Relaxed structures: Fm-3m Al(110) on Pnma GdGaO3(001)

4 cells of Al(110) on 1 of GdGaO3(001), with [1-10] along [100]; the film is strained by −1.7% and −4.7% in the plane and +3.9% along its normal. The learned potential PET-MAD placed the film on the substrate, for up to three pairs of terminations. DFT then relaxed up to 6 Å on each side of the interface, with the rest of the substrate held and the rest of the film rigid, and the same atoms of each slab alone.

The interface (Al36Ga14Gd14O42), relaxed in r2SCAN+rVV10:
106
Lattice="5.5285 0 0 0 7.5784 0 0 0 44.8" pbc="T T F"
O 1.833 3.613 6.949
O 1.831 0.176 6.953
O 0.12 5.685 7.367
Gd 2.924 1.897 7.723
Gd 2.43 5.685 7.757
Ga 0.165 3.82 7.853
Ga 0.165 7.55 7.856
O 5.217 1.896 8.037
O 3.902 4.176 8.803
O 3.904 7.19 8.803
O 1.075 4.144 9.513
O 1.078 7.218 9.512
O 2.538 1.894 9.866
Gd 5.154 5.683 10.291
Ga 2.778 3.797 10.412
Ga 2.779 7.571 10.411
Gd 0.343 1.895 10.522
O 2.974 5.684 10.973
O 4.409 0.439 11.467
O 4.408 3.35 11.468
O 1.659 0.392 12.003
O 1.659 3.397 12.003
O 0.166 5.684 12.523
Gd 3.112 1.895 12.962
Ga 0 0 13.05
Ga 0 3.789 13.05
Gd 2.416 5.684 13.139
O 5.362 1.895 13.578
O 3.869 4.181 14.098
O 3.869 7.186 14.098
O 1.105 4.181 14.646
O 1.105 7.186 14.646
O 2.598 1.895 15.166
Gd 5.181 5.684 15.605
Ga 2.764 0 15.693
Ga 2.764 3.789 15.693
Gd 0.348 1.895 15.781
O 2.93 5.684 16.221
O 4.423 0.392 16.741
O 4.423 3.397 16.741
O 1.659 0.392 17.288
O 1.659 3.397 17.288
O 0.166 5.684 17.808
Gd 3.112 1.895 18.247
Ga 0 0 18.336
Ga 0 3.789 18.336
Gd 2.416 5.684 18.424
O 5.362 1.895 18.863
O 3.866 4.176 19.364
O 3.866 7.191 19.364
O 1.104 4.182 19.92
O 1.104 7.186 19.92
O 2.59 1.895 20.491
Ga 2.758 3.792 20.938
Gd 5.181 5.684 20.89
Ga 2.759 7.575 20.939
Gd 0.329 1.894 21.119
O 2.913 5.683 21.446
O 4.409 0.334 21.983
O 4.409 3.455 21.982
O 1.654 0.327 22.566
O 1.654 3.461 22.566
O 0.153 5.683 23.148
Gd 3.124 1.894 23.426
Gd 2.427 5.683 23.591
Ga 5.505 0.001 23.679
Ga 5.505 3.788 23.679
O 5.358 1.894 23.907
O 3.693 3.998 24.544
O 3.693 7.369 24.544
Al 0.966 3.872 26.315
Al 3.739 3.863 26.302
Al 0.966 7.494 26.316
Al 3.739 7.502 26.302
Al 2.357 1.894 27.589
Al 5.095 1.894 27.638
Al 2.356 5.683 27.773
Al 5.094 5.683 27.801
Al 0.964 0.04 29.192
Al 3.716 0.047 29.223
Al 0.964 3.747 29.192
Al 3.716 3.74 29.223
Al 2.339 1.893 30.689
Al 5.106 1.893 30.68
Al 2.333 5.682 30.657
Al 5.109 5.682 30.655
Al 0.959 3.788 32.127
Al 3.723 3.788 32.127
Al 0.959 7.577 32.127
Al 3.723 7.577 32.127
Al 2.343 1.892 33.6
Al 5.107 1.892 33.6
Al 2.343 5.681 33.6
Al 5.107 5.681 33.6
Al 0.962 -0.001 35.043
Al 3.726 -0.001 35.043
Al 0.962 3.788 35.043
Al 3.726 3.788 35.043
Al 2.346 1.893 36.523
Al 5.11 1.893 36.523
Al 2.346 5.682 36.523
Al 5.11 5.682 36.523
Al 0.964 3.787 37.949
Al 3.728 3.787 37.949
Al 0.964 7.576 37.949
Al 3.728 7.576 37.949

The strained slab of Fm-3m Al(110) alone (Al36), relaxed in r2SCAN+rVV10:
36
Lattice="5.5285 0 0 0 7.5784 0 0 0 25.6" pbc="T T F"
Al 0.925 3.788 7.098
Al 3.689 3.788 7.098
Al 0.925 7.577 7.098
Al 3.689 7.577 7.098
Al 2.307 1.893 8.448
Al 5.071 1.893 8.448
Al 2.307 5.682 8.448
Al 5.071 5.682 8.448
Al 0.925 3.788 9.928
Al 3.689 3.788 9.928
Al 0.925 7.577 9.928
Al 3.689 7.577 9.928
Al 2.307 1.893 11.358
Al 5.071 1.893 11.358
Al 2.307 5.682 11.358
Al 5.071 5.682 11.358
Al 0.925 3.788 12.796
Al 3.689 3.788 12.796
Al 0.925 7.577 12.796
Al 3.689 7.577 12.796
Al 2.309 1.892 14.269
Al 5.073 1.892 14.269
Al 2.309 5.681 14.269
Al 5.073 5.681 14.269
Al 0.928 3.788 15.711
Al 3.692 3.788 15.711
Al 0.928 7.577 15.711
Al 3.692 7.577 15.711
Al 2.312 1.892 17.192
Al 5.076 1.892 17.192
Al 2.312 5.682 17.192
Al 5.076 5.682 17.192
Al 0.93 3.787 18.617
Al 3.694 3.787 18.617
Al 0.93 7.576 18.617
Al 3.694 7.576 18.617
